Relaxed surfaces of C21Ti28Si2Au12 (P-1)

Miller indices refer to the conventional cell with roughly a = 8.2 Å, b = 8.2 Å, c = 13.8 Å, alpha = 90.0°, beta = 90.0°, gamma = 120.0°. A slab's termination, or an adsorbate's site, needn't be the most stable one. Unless it was free, the lattice is the bulk crystal's, which may come from another functional.

A (001) slab with OH added as an adsorbate (Au12C21HOSi2Ti28), relaxed in RPBE with the first 42 atoms held:
65
Lattice="-4.1161 7.1401 0 -8.2503 0 0 0 0 26.4159" pbc="T T F"
Si -4.7 3.189 6.133
Au -7.201 3.524 6.124
Au -10.088 4.217 6.146
Au -4.432 5.693 6.115
Au -6.248 0.571 6.189
Au -1.089 1.361 6.172
Au -7.577 6.535 6.206
Ti -2.904 1.136 8.323
Ti -6.406 5.19 8.335
Ti -9.373 6.22 8.333
Ti -8.181 0.111 8.367
Ti -5.813 2.18 8.372
Ti -8.79 3.16 8.37
Ti -3.514 4.169 8.376
C -4.658 0.78 9.381
C -7.607 1.811 9.394
C -2.312 2.82 9.392
C -8.185 4.868 9.381
C -11.131 5.891 9.392
C -5.842 6.913 9.371
C -5.253 3.858 9.452
Ti -7.601 6.571 10.75
Ti -6.426 0.451 10.759
Ti -1.131 1.466 10.762
Ti -4.071 2.487 10.772
Ti -7.014 3.512 10.76
Ti -9.964 4.531 10.758
Ti -4.66 5.548 10.764
C -8.2 0.109 11.958
C -2.896 1.128 11.962
C -5.839 2.143 11.96
C -8.789 3.167 11.953
C -3.477 4.191 11.963
C -6.426 5.215 11.956
C -9.369 6.231 11.954
Ti -8.195 4.871 13.144
Ti -4.664 0.788 13.166
Ti -7.606 1.811 13.152
Ti -2.301 2.828 13.158
Ti -5.251 3.846 13.156
Ti -11.134 5.893 13.154
Ti -5.839 6.908 13.157
C -6.422 0.445 14.536
C -1.133 1.463 14.525
C -4.08 2.495 14.53
C -7.015 3.503 14.511
C -9.954 4.535 14.521
C -4.654 5.551 14.519
C -7.61 6.573 14.524
Ti -8.207 0.103 15.54
Ti -3.465 4.207 15.54
Ti -2.903 1.13 15.566
Ti -5.842 2.149 15.579
Ti -8.778 3.18 15.559
Ti -6.443 5.203 15.55
Ti -9.359 6.218 15.59
Au -4.697 0.825 17.707
Au -2.366 2.956 17.729
Si -7.631 4.283 17.724
Au -11.17 5.985 17.726
Au -5.929 6.901 17.704
Au -7.791 1.714 17.783
Au -5.121 3.866 17.787
O -7.925 4.712 19.339
H -8.789 4.403 19.659

A (001) slab with OH added as an adsorbate (Au12C21HOSi2Ti28), relaxed in RPBE with the first 42 atoms held:
65
Lattice="-4.1161 7.1401 0 -8.2503 0 0 0 0 26.4159" pbc="T T F"
Si -4.7 3.189 6.133
Au -7.201 3.524 6.124
Au -10.088 4.217 6.146
Au -4.432 5.693 6.115
Au -6.248 0.571 6.189
Au -1.089 1.361 6.172
Au -7.577 6.535 6.206
Ti -2.904 1.136 8.323
Ti -6.406 5.19 8.335
Ti -9.373 6.22 8.333
Ti -8.181 0.111 8.367
Ti -5.813 2.18 8.372
Ti -8.79 3.16 8.37
Ti -3.514 4.169 8.376
C -4.658 0.78 9.381
C -7.607 1.811 9.394
C -2.312 2.82 9.392
C -8.185 4.868 9.381
C -11.131 5.891 9.392
C -5.842 6.913 9.371
C -5.253 3.858 9.452
Ti -7.601 6.571 10.75
Ti -6.426 0.451 10.759
Ti -1.131 1.466 10.762
Ti -4.071 2.487 10.772
Ti -7.014 3.512 10.76
Ti -9.964 4.531 10.758
Ti -4.66 5.548 10.764
C -8.2 0.109 11.958
C -2.896 1.128 11.962
C -5.839 2.143 11.96
C -8.789 3.167 11.953
C -3.477 4.191 11.963
C -6.426 5.215 11.956
C -9.369 6.231 11.954
Ti -8.195 4.871 13.144
Ti -4.664 0.788 13.166
Ti -7.606 1.811 13.152
Ti -2.301 2.828 13.158
Ti -5.251 3.846 13.156
Ti -11.134 5.893 13.154
Ti -5.839 6.908 13.157
C -6.431 0.458 14.525
C -1.123 1.464 14.526
C -4.08 2.488 14.527
C -7.02 3.511 14.527
C -9.949 4.527 14.516
C -4.66 5.539 14.525
C -7.601 6.571 14.519
Ti -8.21 0.092 15.541
Ti -3.469 4.18 15.534
Ti -9.371 6.237 15.529
Ti -2.885 1.142 15.561
Ti -5.846 2.151 15.59
Ti -8.77 3.184 15.582
Ti -6.448 5.207 15.577
O -8.127 4.768 17.044
H -8.729 5.408 17.554
Au -4.705 0.787 17.727
Au -11.069 5.966 17.75
Au -7.804 1.593 17.821
Au -2.409 2.776 17.773
Au -4.91 4.101 17.842
Au -5.88 6.967 17.753
Si -7.185 3.81 18.332

A (001) slab with CH3 added as an adsorbate (Au12C22H3Si2Ti28), relaxed in RPBE with the first 42 atoms held:
67
Lattice="-4.1161 7.1401 0 -8.2503 0 0 0 0 26.4159" pbc="T T F"
Si -4.7 3.189 6.133
Au -7.201 3.524 6.124
Au -10.088 4.217 6.146
Au -4.432 5.693 6.115
Au -6.248 0.571 6.189
Au -1.089 1.361 6.172
Au -7.577 6.535 6.206
Ti -2.904 1.136 8.323
Ti -6.406 5.19 8.335
Ti -9.373 6.22 8.333
Ti -8.181 0.111 8.367
Ti -5.813 2.18 8.372
Ti -8.79 3.16 8.37
Ti -3.514 4.169 8.376
C -4.658 0.78 9.381
C -7.607 1.811 9.394
C -2.312 2.82 9.392
C -8.185 4.868 9.381
C -11.131 5.891 9.392
C -5.842 6.913 9.371
C -5.253 3.858 9.452
Ti -7.601 6.571 10.75
Ti -6.426 0.451 10.759
Ti -1.131 1.466 10.762
Ti -4.071 2.487 10.772
Ti -7.014 3.512 10.76
Ti -9.964 4.531 10.758
Ti -4.66 5.548 10.764
C -8.2 0.109 11.958
C -2.896 1.128 11.962
C -5.839 2.143 11.96
C -8.789 3.167 11.953
C -3.477 4.191 11.963
C -6.426 5.215 11.956
C -9.369 6.231 11.954
Ti -8.195 4.871 13.144
Ti -4.664 0.788 13.166
Ti -7.606 1.811 13.152
Ti -2.301 2.828 13.158
Ti -5.251 3.846 13.156
Ti -11.134 5.893 13.154
Ti -5.839 6.908 13.157
C -6.422 0.445 14.538
C -1.133 1.465 14.526
C -4.08 2.495 14.529
C -7.015 3.504 14.509
C -9.952 4.534 14.52
C -4.656 5.55 14.518
C -7.61 6.572 14.526
Ti -8.208 0.1 15.538
Ti -3.464 4.205 15.536
Ti -2.902 1.132 15.565
Ti -5.845 2.153 15.577
Ti -8.773 3.181 15.558
Ti -6.446 5.202 15.555
Ti -9.36 6.218 15.592
Au -4.69 0.824 17.707
Au -2.333 2.97 17.72
Au -11.192 5.974 17.722
Au -5.927 6.916 17.698
Au -7.753 1.692 17.782
Au -5.111 3.838 17.782
Si -7.638 4.265 17.763
C -7.971 4.642 19.636
H -8.955 5.119 19.744
H -7.211 5.316 20.052
H -7.973 3.716 20.228
